Relaxed structures: Im-3m Li(111) on P-3m1 TiTe2(0001)

7 cells of Li(111) on 12 of TiTe2(0001), with [12-3] along [1-100]; the film is strained by +0.8% and +0.8% in the plane and −0.2% along its normal. The learned potential PET-MAD placed the film on the substrate, for up to three pairs of terminations. DFT then relaxed up to 6 Å on each side of the interface, with the rest of the substrate held and the rest of the film rigid, and the same atoms of each slab alone.

The interface (Li84Te48Ti24), relaxed in r2SCAN+rVV10:
156
Lattice="0 13.1024 0 -11.347 -6.5512 0 0 0 35.84" pbc="T T F"
Te -9.462 -5.464 6.846
Te -7.571 -2.188 6.846
Te -3.789 -2.188 6.846
Te -9.462 1.087 6.846
Te -5.68 1.087 6.846
Te -1.898 1.087 6.846
Te -7.571 4.363 6.846
Te -3.789 4.363 6.846
Te -0.006 4.363 6.846
Te -5.68 7.639 6.846
Te -1.898 7.639 6.846
Te -0.006 10.914 6.846
Ti -9.467 -3.289 8.563
Ti -7.576 -0.014 8.563
Ti -3.793 -0.014 8.563
Ti -9.467 3.262 8.563
Ti -5.684 3.262 8.563
Ti -1.902 3.262 8.563
Ti -7.576 6.538 8.563
Ti -3.793 6.538 8.563
Ti -0.011 6.538 8.563
Ti -5.684 9.813 8.563
Ti -1.902 9.813 8.563
Ti -0.011 13.089 8.563
Te -7.572 -4.369 10.27
Te -9.463 -1.093 10.27
Te -5.681 -1.093 10.27
Te -1.899 -1.093 10.27
Te -7.572 2.182 10.27
Te -3.79 2.182 10.27
Te -0.007 2.182 10.27
Te -9.463 5.458 10.27
Te -5.681 5.458 10.27
Te -1.899 5.458 10.27
Te -3.79 8.733 10.27
Te -0.007 8.733 10.27
Te -7.583 4.339 13.29
Te -9.537 -5.396 13.406
Te -5.676 1.046 13.412
Te -3.69 4.429 13.447
Te -5.62 7.672 13.416
Te -0.051 10.88 13.432
Te -7.637 -2.232 13.489
Te -9.495 1.003 13.5
Te -1.885 1.133 13.478
Te -0.013 4.435 13.549
Te -1.817 7.593 13.548
Te -3.756 10.86 13.504
Ti -5.651 3.333 14.95
Ti -7.611 6.539 14.911
Ti -9.445 3.264 15.011
Ti -5.727 -3.268 15.114
Ti -7.54 -0.059 15.106
Ti -3.769 -0.021 15.074
Ti -11.341 6.5 15.085
Ti -9.589 -3.279 15.218
Ti -1.847 3.317 15.19
Ti -3.763 6.61 15.159
Ti -1.841 9.723 15.192
Ti -11.308 -0.004 15.352
Te -7.513 2.216 16.658
Te -3.853 2.23 16.721
Te -9.349 5.442 16.706
Te -5.765 5.487 16.686
Te -7.649 8.597 16.73
Te -1.885 11.952 16.805
Te -5.63 -1.085 16.903
Te -9.324 -1.135 17.048
Te -0.083 2.032 17.012
Te -11.168 2.303 17
Te -3.868 8.786 16.959
Te -1.994 5.463 17.118
Li -6.057 -3.354 18.304
Li -11.337 -2.272 18.343
Li -3.612 0.225 18.34
Li -1.811 7.907 18.291
Li -5.789 3.418 18.357
Li -11.193 6.143 18.38
Li -7.367 0.304 18.453
Li -8.885 3.472 18.583
Li -4.233 6.483 18.563
Li -9.316 -4.241 18.855
Li -10.579 0.379 18.896
Li -2.742 3.284 18.888
Li -7.379 6.469 18.966
Li -2.087 11.125 19.391
Li -5.36 -1.302 19.831
Li -3.933 9.054 19.831
Li -11.102 2.88 20.021
Li -8.745 -1.608 20.098
Li -0.72 1.538 20.075
Li -1.981 5.729 20.141
Li -5.288 1.729 20.527
Li -9.957 5.723 21.042
Li -8.311 1.322 21.085
Li -4.939 4.775 21.053
Li -6.786 -3.796 21.168
Li -3.152 0.066 21.347
Li -0.02 4.009 21.313
Li -1.835 8.331 21.417
Li -7.658 3.971 21.707
Li -9.458 -4.605 21.933
Li -10.856 0.194 21.969
Li -2.804 2.997 21.964
Li -4.591 7.38 22.014
Li -1.143 11.257 22.069
Li -6.413 -0.654 22.165
Li -4.057 10.421 22.647
Li -10.323 2.984 23
Li -7.314 6.642 22.961
Li -8.873 -1.835 23.119
Li -0.712 1.026 23.097
Li -2.334 5.736 23.132
Li -5.627 2.095 23.243
Li -6.7 -3.616 24.161
Li -3.458 0.128 24.161
Li -8.321 1.063 24.161
Li -0.216 3.871 24.161
Li -5.079 4.807 24.161
Li -9.942 5.743 24.161
Li -1.837 8.55 24.161
Li -9.396 -4.549 25.03
Li -6.154 -0.806 25.03
Li -11.017 0.13 25.03
Li -2.912 2.938 25.03
Li -7.775 3.874 25.03
Li -4.533 7.617 25.03
Li -1.291 11.361 25.03
Li -8.854 -1.738 26.157
Li -0.749 1.069 26.157
Li -5.612 2.005 26.157
Li -10.475 2.941 26.157
Li -2.37 5.749 26.157
Li -7.233 6.685 26.157
Li -3.991 10.428 26.157
Li -6.694 -3.611 27.191
Li -3.452 0.132 27.191
Li -8.315 1.068 27.191
Li -0.21 3.876 27.191
Li -5.073 4.812 27.191
Li -9.936 5.747 27.191
Li -1.831 8.555 27.191
Li -9.393 -4.541 27.842
Li -6.151 -0.797 27.842
Li -11.014 0.138 27.842
Li -2.909 2.946 27.842
Li -7.772 3.882 27.842
Li -4.53 7.625 27.842
Li -1.288 11.369 27.842
Li -8.85 -1.733 29.16
Li -0.745 1.075 29.16
Li -5.608 2.01 29.16
Li -10.471 2.946 29.16
Li -2.366 5.754 29.16
Li -7.229 6.69 29.16
Li -3.987 10.433 29.16

The strained slab of Im-3m Li(111) alone (Li84), relaxed in r2SCAN+rVV10:
84
Lattice="0 13.1024 0 -11.347 -6.5512 0 0 0 25.6" pbc="T T F"
Li -6.742 -3.58 7.272
Li -3.452 0.125 7.272
Li -8.344 1.044 7.285
Li -0.234 3.858 7.273
Li -5.065 4.731 7.272
Li -9.995 5.74 7.286
Li -1.812 8.547 7.279
Li -7.794 3.864 8.548
Li -4.559 7.594 8.504
Li -9.418 -4.554 8.557
Li -6.144 -0.8 8.56
Li -11.037 0.104 8.573
Li -2.911 2.907 8.585
Li -1.323 11.349 8.583
Li -8.851 -1.748 9.217
Li -0.749 1.048 9.221
Li -5.62 2 9.226
Li -10.495 2.921 9.225
Li -2.396 5.724 9.213
Li -7.253 6.672 9.202
Li -4.012 10.396 9.208
Li -6.705 -3.63 10.294
Li -3.454 0.103 10.306
Li -8.322 1.056 10.306
Li -0.215 3.867 10.305
Li -5.088 4.807 10.297
Li -9.942 5.731 10.307
Li -1.852 8.529 10.296
Li -9.403 -4.563 11.376
Li -6.166 -0.828 11.379
Li -11.029 0.132 11.384
Li -2.923 2.935 11.388
Li -7.786 3.865 11.374
Li -4.547 7.607 11.353
Li -1.286 11.323 11.392
Li -8.869 -1.752 12.258
Li -0.761 1.051 12.254
Li -5.62 1.994 12.258
Li -10.474 2.928 12.267
Li -2.38 5.74 12.258
Li -7.24 6.669 12.256
Li -3.996 10.413 12.254
Li -6.699 -3.621 13.329
Li -3.458 0.123 13.329
Li -8.32 1.059 13.329
Li -0.215 3.866 13.329
Li -5.079 4.802 13.329
Li -9.941 5.738 13.329
Li -1.837 8.546 13.329
Li -9.396 -4.554 14.198
Li -6.154 -0.81 14.198
Li -11.017 0.125 14.198
Li -2.912 2.933 14.198
Li -7.774 3.869 14.198
Li -4.532 7.613 14.198
Li -1.29 11.356 14.198
Li -8.853 -1.743 15.325
Li -0.748 1.065 15.325
Li -5.611 2.001 15.325
Li -10.474 2.937 15.325
Li -2.369 5.744 15.325
Li -7.232 6.68 15.325
Li -3.99 10.424 15.325
Li -6.694 -3.616 16.359
Li -3.452 0.128 16.359
Li -8.315 1.063 16.359
Li -0.21 3.871 16.359
Li -5.073 4.807 16.359
Li -9.936 5.743 16.359
Li -1.831 8.551 16.359
Li -9.392 -4.545 17.01
Li -6.15 -0.802 17.01
Li -11.013 0.134 17.01
Li -2.908 2.942 17.01
Li -7.771 3.878 17.01
Li -4.529 7.621 17.01
Li -1.287 11.365 17.01
Li -8.849 -1.738 18.328
Li -0.744 1.07 18.328
Li -5.607 2.006 18.328
Li -10.47 2.942 18.328
Li -2.365 5.749 18.328
Li -7.228 6.685 18.328
Li -3.986 10.429 18.328
